Relaxed structures from a DFT study of gaseous BeBr; name: beryllium monobromide

They can include metastable forms and fragments. An ion may have rearranged or come apart. Learned potentials proposed many of the starting structures.

The neutral form of BeBr (1 Be and 1 Br atoms, doublet), relaxed in ωB97X-D3(BJ):
2
pbc="F F F"
Be 0.002 -0.334 -0.928
Br -0.002 0.334 0.928

The cation of BeBr (1 Be and 1 Br atoms, charge +1, singlet), relaxed in ωB97X-D3(BJ):
2
pbc="F F F"
Be -0.017 -0.302 -0.885
Br 0.017 0.302 0.885

The anion of BeBr (1 Be and 1 Br atoms, charge -1, singlet), relaxed in ωB97X-D3(BJ):
2
pbc="F F F"
Be 0.025 -0.342 -1.027
Br -0.025 0.342 1.027
